Relaxed structures from a DFT study of the reaction Ni(iPr-amd)2* → Ni(CH3CH(CH3)NC(CH3)NC(CH3)CH3)(iPr-amd)* + H* on Al/Ni-terminated NiAl(110) precovered with 2.4 CH3 per nm²

They can include metastable forms and reference structures, such as a clean host or a free molecule. Learned potentials proposed many of the starting structures, and made any amorphous part.

A slab (Al56C4H12Ni56), relaxed in rev-vdW-DF2 with the first 56 atoms held:
128
Lattice="14.112 0 0 -4.704 11.6418 0 0 0 25" pbc="T T F"
Ni 0 0 6
Ni 7.056 0 6
Al 4.704 0.832 6
Al 11.76 0.832 6
Ni 2.352 1.663 6
Ni 9.408 1.663 6
Al 0 2.495 6
Al 7.056 2.495 6
Ni 4.704 3.326 6
Ni 11.76 3.326 6
Al 2.352 4.158 6
Al 9.408 4.158 6
Ni 0 4.989 6
Ni 7.056 4.989 6
Al -2.352 5.821 6
Al 4.704 5.821 6
Ni 2.352 6.652 6
Ni 9.408 6.652 6
Al 0 7.484 6
Al 7.056 7.484 6
Ni -2.352 8.316 6
Ni 4.704 8.316 6
Al 2.352 9.147 6
Al 9.408 9.147 6
Ni 0 9.979 6
Ni 7.056 9.979 6
Al -2.352 10.81 6
Al 4.704 10.81 6
Ni 3.528 0 8.037
Ni 10.584 0 8.037
Al 1.176 0.832 8.037
Al 8.232 0.832 8.037
Ni 5.88 1.663 8.037
Ni 12.936 1.663 8.037
Al 3.528 2.495 8.037
Al 10.584 2.495 8.037
Ni 1.176 3.326 8.037
Ni 8.232 3.326 8.037
Al -1.176 4.158 8.037
Al 5.88 4.158 8.037
Ni 3.528 4.989 8.037
Ni 10.584 4.989 8.037
Al 1.176 5.821 8.037
Al 8.232 5.821 8.037
Ni -1.176 6.652 8.037
Ni 5.88 6.652 8.037
Al 3.528 7.484 8.037
Al 10.584 7.484 8.037
Ni 1.176 8.316 8.037
Ni 8.232 8.316 8.037
Al -1.176 9.147 8.037
Al 5.88 9.147 8.037
Ni -3.528 9.979 8.037
Ni 3.528 9.979 8.037
Al 1.176 10.81 8.037
Al 8.232 10.81 8.037
Ni 0.022 0.021 10.015
Ni 7.054 0 10.04
Ni 2.35 1.665 10.044
Al 0.002 2.52 10.034
Ni 4.679 3.309 10.017
Al 2.328 4.153 10.04
Ni -0.012 5.007 10.024
Ni -2.339 8.32 10.033
Al 9.431 9.171 10.04
Ni -0.003 9.973 10.041
Ni 7.066 9.977 10.024
Al 4.697 10.819 10.021
Al 4.699 0.822 10.057
Al 11.756 0.826 10.128
Al 7.06 2.515 10.076
Ni 11.72 3.317 10.149
Al 9.393 4.176 10.056
Ni 7.035 5.021 10.081
Al 4.684 5.825 10.069
Al 11.742 5.818 10.085
Ni 2.355 6.66 10.077
Ni 9.393 6.672 10.056
Al -0.002 7.487 10.064
Al 7.027 7.486 10.084
Ni 4.675 8.315 10.106
Al 2.349 9.164 10.094
Al -2.343 10.815 10.064
Ni 9.453 1.695 10.177
Ni 3.445 4.915 11.945
Ni 5.808 1.641 11.986
Ni 13.069 1.707 11.956
Ni 1.175 3.332 11.988
Ni 8.248 3.414 12.034
Ni 10.545 5.007 12.027
Ni -1.187 6.684 11.991
Ni 1.154 8.318 11.999
Ni 8.287 8.376 11.954
Ni -3.502 10.005 11.988
Ni 3.544 10.04 12.026
Ni 5.755 11.546 12.02
Ni -1.18 11.635 11.997
Al 8.13 0.921 12.097
Al 5.831 4.101 12.087
Al 8.174 5.924 12.134
Ni 5.791 6.637 12.089
Al 5.959 9.127 12.075
Al 8.273 10.846 12.118
Al 1.209 0.834 12.215
Al 3.504 2.479 12.213
Al -1.159 4.202 12.163
Al 1.13 5.824 12.185
Al 3.463 7.5 12.22
Al 10.604 7.535 12.152
Al -1.172 9.16 12.21
Al 1.164 10.806 12.196
Al 10.661 2.419 12.387
C 8.977 4.765 13.731
C 5.123 10.283 13.714
C 4.496 6.856 13.942
H 10.041 4.827 14.048
H 8.596 3.779 14.074
H 5.582 6.613 14.075
H 4.067 10.197 14.058
H 5.506 11.246 14.111
H 5.683 9.508 14.279
C 10.861 2.198 14.403
H 8.45 5.513 14.357
H 3.946 6.002 14.362
H 11.606 1.419 14.629
H 4.318 7.739 14.58
H 9.905 1.912 14.873
H 11.213 3.129 14.875
